Relaxed surfaces of Tm2GeO5 (Pnma)

Miller indices refer to the conventional cell with roughly a = 10.2 Å, b = 3.6 Å, c = 10.9 Å. A slab's termination, or an adsorbate's site, needn't be the most stable one. Unless it was free, the lattice is the bulk crystal's, which may come from another functional.

A (210) slab (12 Ge, 60 O and 24 Tm atoms), relaxed in r2SCAN:
96
Lattice="10.9084 0 0 0 12.4209 0 0 0 22.8691" pbc="T T F"
O 2.597 5.647 7.617
O 2.857 11.858 7.617
O 9.617 5.59 7.663
O 6.746 11.801 7.663
O 5.747 5.425 7.788
O 10.615 11.636 7.788
O 7.216 2.483 7.853
O 9.147 8.694 7.853
O 1.146 2.585 8.001
O 4.308 8.795 8.001
Ge 4.119 5.097 8.34
Ge 1.336 11.307 8.34
Tm 2.978 1.566 8.543
Tm 7.87 4.427 8.499
Tm 0.594 4.653 8.451
Tm 2.476 7.776 8.543
Tm 8.493 10.637 8.499
Tm 4.861 10.864 8.451
Ge 6.809 0.973 8.585
Ge 9.553 7.184 8.585
Tm 10.378 1.389 8.74
Tm 5.984 7.6 8.74
O 5.016 0.729 8.957
O 0.438 6.939 8.957
O 8.463 0.392 9.214
O 3.773 3.613 9.18
O 7.9 6.602 9.214
O 1.681 9.823 9.18
O 9.754 3.466 9.367
O 6.609 9.676 9.367
O 1.334 0.276 9.515
O 4.121 6.487 9.515
O 6.759 1.545 10.592
O 7.165 4.527 10.61
O 1.151 4.741 10.613
O 9.603 7.756 10.592
O 9.197 10.738 10.61
O 4.303 10.951 10.613
O 2.967 1.6 10.714
O 2.487 7.811 10.714
O 10.506 1.269 10.935
O 5.857 7.479 10.935
Tm 4.875 0.582 11.329
Ge 1.348 0.972 11.31
Tm 0.579 6.792 11.329
Ge 4.106 7.182 11.31
Tm 3.029 3.762 11.395
Tm 2.426 9.973 11.395
Tm 8.483 0.331 11.474
Tm 10.329 3.512 11.54
Tm 7.88 6.541 11.474
Tm 6.033 9.722 11.54
Ge 6.802 3.121 11.559
Ge 9.56 9.332 11.559
O 5.052 2.824 11.934
O 0.402 9.035 11.934
O 8.421 2.493 12.155
O 7.942 8.704 12.155
O 1.305 2.548 12.277
O 9.758 5.563 12.256
O 3.743 5.776 12.259
O 4.149 8.758 12.277
O 6.605 11.773 12.256
O 1.711 11.987 12.259
O 6.788 3.817 13.354
O 9.575 10.027 13.354
O 4.3 0.627 13.502
O 1.155 6.838 13.502
O 9.228 0.48 13.689
O 3.009 3.701 13.655
O 7.135 6.691 13.689
O 2.445 9.912 13.655
O 10.47 3.365 13.912
O 5.892 9.575 13.912
Tm 4.924 2.704 14.129
Tm 0.53 8.914 14.129
Tm 8.432 2.528 14.326
Ge 1.355 3.12 14.285
Tm 7.931 8.738 14.326
Ge 4.099 9.33 14.285
Tm 10.315 5.65 14.418
Tm 3.038 5.877 14.37
Tm 6.048 11.861 14.418
Tm 2.416 12.087 14.37
Ge 6.79 5.207 14.529
Ge 9.573 11.418 14.529
O 6.6 1.509 14.868
O 9.762 7.719 14.868
O 1.762 1.61 15.016
O 3.693 7.82 15.016
O 5.161 4.879 15.082
O 0.293 11.089 15.082
O 1.292 4.714 15.207
O 4.162 10.924 15.207
O 8.311 4.656 15.252
O 8.051 10.867 15.252

A (210) slab with OH added as an adsorbate (12 Ge, 1 H, 61 O and 24 Tm atoms, net moment 1 μB), relaxed in r2SCAN with the first 54 atoms held:
98
Lattice="10.9084 0 0 0 12.4209 0 0 0 22.8691" pbc="T T F"
O 2.597 5.647 6.367
O 9.617 5.59 6.413
O 6.746 11.801 6.413
O 2.857 11.858 6.367
O 5.747 5.425 6.538
O 10.615 11.636 6.538
O 7.216 2.483 6.603
O 9.147 8.694 6.603
O 1.146 2.585 6.751
O 4.308 8.795 6.751
Ge 4.119 5.097 7.09
Ge 1.336 11.307 7.09
Tm 7.87 4.427 7.249
Tm 0.594 4.653 7.201
Tm 8.493 10.637 7.249
Tm 4.861 10.864 7.201
Ge 6.809 0.973 7.335
Tm 2.978 1.566 7.293
Ge 9.553 7.184 7.335
Tm 2.476 7.776 7.293
Tm 10.378 1.389 7.49
Tm 5.984 7.6 7.49
O 5.016 0.729 7.707
O 0.438 6.939 7.707
O 3.773 3.613 7.93
O 1.681 9.823 7.93
O 8.463 0.392 7.964
O 7.9 6.602 7.964
O 9.754 3.466 8.117
O 6.609 9.676 8.117
O 1.334 0.276 8.265
O 4.121 6.487 8.265
O 6.759 1.545 9.342
O 9.603 7.756 9.342
O 7.165 4.527 9.36
O 1.151 4.741 9.363
O 9.197 10.738 9.36
O 4.303 10.951 9.363
O 2.967 1.6 9.464
O 2.487 7.811 9.464
O 10.506 1.269 9.685
O 5.857 7.479 9.685
Tm 4.875 0.582 10.079
Ge 1.348 0.972 10.06
Tm 3.029 3.762 10.145
Tm 0.579 6.792 10.079
Ge 4.106 7.182 10.06
Tm 2.426 9.973 10.145
Tm 8.483 0.331 10.224
Tm 7.88 6.541 10.224
Ge 6.802 3.121 10.309
Tm 10.329 3.512 10.29
Ge 9.56 9.332 10.309
Tm 6.033 9.722 10.29
O 5.047 2.827 10.684
O 0.406 9.03 10.704
O 8.416 2.492 10.907
O 7.938 8.703 10.899
O 1.312 2.543 11.032
O 9.733 5.547 11.001
O 3.734 5.794 11.03
O 4.156 8.766 11.038
O 6.605 11.785 11.004
O 1.719 11.985 11.011
O 6.778 3.827 12.101
O 9.563 10.023 12.11
O 1.135 6.765 12.184
O 4.299 0.636 12.255
O 9.212 0.476 12.446
O 2.984 3.736 12.424
O 7.114 6.702 12.444
O 2.471 9.89 12.423
O 10.459 3.348 12.649
O 5.918 9.618 12.634
Tm 4.912 2.73 12.88
Ge 1.339 3.112 13.036
Tm 0.564 8.844 12.963
Ge 4.143 9.409 12.98
Tm 8.424 2.534 13.075
Tm 7.944 8.743 13.071
Tm 2.406 12.094 13.12
Tm 10.292 5.631 13.166
Tm 2.928 5.895 13.162
Tm 6.077 11.899 13.166
Ge 6.775 5.216 13.281
Ge 9.583 11.408 13.274
O 6.588 1.535 13.63
O 9.739 7.692 13.601
O 1.757 1.604 13.766
O 4.018 7.819 13.766
O 0.307 11.089 13.825
O 5.156 4.878 13.853
O 1.246 4.68 13.984
O 8.302 4.658 13.998
O 4.184 10.944 13.964
O 8.061 10.871 14.018
O 1.952 7.723 14.49
H 2.328 8.003 15.33

A (210) slab with OH added as an adsorbate (12 Ge, 1 H, 61 O and 24 Tm atoms, net moment 1 μB), relaxed in r2SCAN with the first 54 atoms held:
98
Lattice="10.9084 0 0 0 12.4209 0 0 0 22.8691" pbc="T T F"
O 2.597 5.647 6.367
O 9.617 5.59 6.413
O 6.746 11.801 6.413
O 2.857 11.858 6.367
O 5.747 5.425 6.538
O 10.615 11.636 6.538
O 7.216 2.483 6.603
O 9.147 8.694 6.603
O 1.146 2.585 6.751
O 4.308 8.795 6.751
Ge 4.119 5.097 7.09
Ge 1.336 11.307 7.09
Tm 7.87 4.427 7.249
Tm 0.594 4.653 7.201
Tm 8.493 10.637 7.249
Tm 4.861 10.864 7.201
Ge 6.809 0.973 7.335
Tm 2.978 1.566 7.293
Ge 9.553 7.184 7.335
Tm 2.476 7.776 7.293
Tm 10.378 1.389 7.49
Tm 5.984 7.6 7.49
O 5.016 0.729 7.707
O 0.438 6.939 7.707
O 3.773 3.613 7.93
O 1.681 9.823 7.93
O 8.463 0.392 7.964
O 7.9 6.602 7.964
O 9.754 3.466 8.117
O 6.609 9.676 8.117
O 1.334 0.276 8.265
O 4.121 6.487 8.265
O 6.759 1.545 9.342
O 9.603 7.756 9.342
O 7.165 4.527 9.36
O 1.151 4.741 9.363
O 9.197 10.738 9.36
O 4.303 10.951 9.363
O 2.967 1.6 9.464
O 2.487 7.811 9.464
O 10.506 1.269 9.685
O 5.857 7.479 9.685
Tm 4.875 0.582 10.079
Ge 1.348 0.972 10.06
Tm 3.029 3.762 10.145
Tm 0.579 6.792 10.079
Ge 4.106 7.182 10.06
Tm 2.426 9.973 10.145
Tm 8.483 0.331 10.224
Tm 7.88 6.541 10.224
Ge 6.802 3.121 10.309
Tm 10.329 3.512 10.29
Ge 9.56 9.332 10.309
Tm 6.033 9.722 10.29
O 5.051 2.828 10.677
O 0.407 9.04 10.678
O 7.941 8.718 10.909
O 1.312 2.55 11.033
O 8.402 2.526 10.968
O 9.808 5.549 10.99
O 3.724 5.771 10.99
O 4.143 8.751 11.036
O 6.611 11.781 10.998
O 1.717 11.986 11.013
O 6.831 3.765 12.133
O 9.58 10.03 12.104
O 4.314 0.605 12.249
O 7.28 6.607 12.286
O 1.19 6.856 12.251
O 9.206 0.486 12.446
O 3.038 3.7 12.422
O 2.451 9.876 12.434
O 5.898 9.569 12.642
O 10.476 3.341 12.676
Tm 4.959 2.655 12.869
Tm 0.497 8.946 12.877
Ge 1.368 3.106 13.03
Ge 4.12 9.31 13.032
Tm 2.985 5.896 13.056
Tm 7.888 8.641 13.146
Tm 2.423 12.068 13.13
Tm 8.431 2.545 13.162
Tm 10.326 5.644 13.152
Tm 6.076 11.829 13.175
Ge 9.553 11.41 13.274
O 9.792 7.699 13.602
O 6.61 1.479 13.665
O 5.357 4.799 13.684
Ge 6.944 5.595 13.66
O 1.787 1.6 13.765
O 3.838 7.761 13.78
O 0.286 11.1 13.827
O 1.301 4.713 13.937
O 4.175 10.903 13.96
O 8.042 10.857 14.009
O 8.394 4.681 14.064
O 6.793 7.072 14.759
H 5.846 7.287 14.83

A (210) slab with OH added as an adsorbate (12 Ge, 1 H, 61 O and 24 Tm atoms, net moment 1 μB), relaxed in r2SCAN with the first 54 atoms held:
98
Lattice="10.9084 0 0 0 12.4209 0 0 0 22.8691" pbc="T T F"
O 2.597 5.647 6.367
O 9.617 5.59 6.413
O 6.746 11.801 6.413
O 2.857 11.858 6.367
O 5.747 5.425 6.538
O 10.615 11.636 6.538
O 7.216 2.483 6.603
O 9.147 8.694 6.603
O 1.146 2.585 6.751
O 4.308 8.795 6.751
Ge 4.119 5.097 7.09
Ge 1.336 11.307 7.09
Tm 7.87 4.427 7.249
Tm 0.594 4.653 7.201
Tm 8.493 10.637 7.249
Tm 4.861 10.864 7.201
Ge 6.809 0.973 7.335
Tm 2.978 1.566 7.293
Ge 9.553 7.184 7.335
Tm 2.476 7.776 7.293
Tm 10.378 1.389 7.49
Tm 5.984 7.6 7.49
O 5.016 0.729 7.707
O 0.438 6.939 7.707
O 3.773 3.613 7.93
O 1.681 9.823 7.93
O 8.463 0.392 7.964
O 7.9 6.602 7.964
O 9.754 3.466 8.117
O 6.609 9.676 8.117
O 1.334 0.276 8.265
O 4.121 6.487 8.265
O 6.759 1.545 9.342
O 9.603 7.756 9.342
O 7.165 4.527 9.36
O 1.151 4.741 9.363
O 9.197 10.738 9.36
O 4.303 10.951 9.363
O 2.967 1.6 9.464
O 2.487 7.811 9.464
O 10.506 1.269 9.685
O 5.857 7.479 9.685
Tm 4.875 0.582 10.079
Ge 1.348 0.972 10.06
Tm 3.029 3.762 10.145
Tm 0.579 6.792 10.079
Ge 4.106 7.182 10.06
Tm 2.426 9.973 10.145
Tm 8.483 0.331 10.224
Tm 7.88 6.541 10.224
Ge 6.802 3.121 10.309
Tm 10.329 3.512 10.29
Ge 9.56 9.332 10.309
Tm 6.033 9.722 10.29
O 0.438 9.096 10.615
O 5.055 2.823 10.688
O 7.873 8.791 10.817
O 8.426 2.49 10.909
O 1.299 2.547 11.034
O 9.749 5.477 10.965
O 3.766 5.766 11.007
O 6.604 11.782 11.01
O 1.722 11.989 11.012
O 4.148 8.755 11.05
O 9.644 7.37 11.986
O 6.798 3.796 12.117
O 9.586 9.96 12.123
O 4.304 0.615 12.26
O 1.253 6.794 12.28
O 9.231 0.447 12.443
O 3.022 3.679 12.406
O 7.003 6.682 12.435
O 2.422 9.862 12.42
O 10.48 3.397 12.673
O 5.935 9.54 12.662
Tm 0.55 8.843 12.801
Tm 4.931 2.669 12.883
Ge 1.373 3.106 13.039
Tm 7.921 8.659 12.976
Ge 4.118 9.286 13.012
Tm 8.442 2.506 13.073
Tm 3.082 5.849 13.134
Tm 2.407 12.053 13.117
Tm 10.342 5.624 13.197
Tm 6.07 11.83 13.16
Ge 6.77 5.189 13.282
Ge 9.578 11.373 13.28
O 6.623 1.486 13.624
O 1.747 1.583 13.76
O 3.758 7.784 13.778
O 0.303 11.058 13.818
O 5.169 4.813 13.876
O 4.177 10.886 13.912
O 1.321 4.687 13.985
O 8.33 4.7 13.983
O 8.057 10.812 13.989
O 9.926 7.844 14.305
H 9.977 8.027 15.249
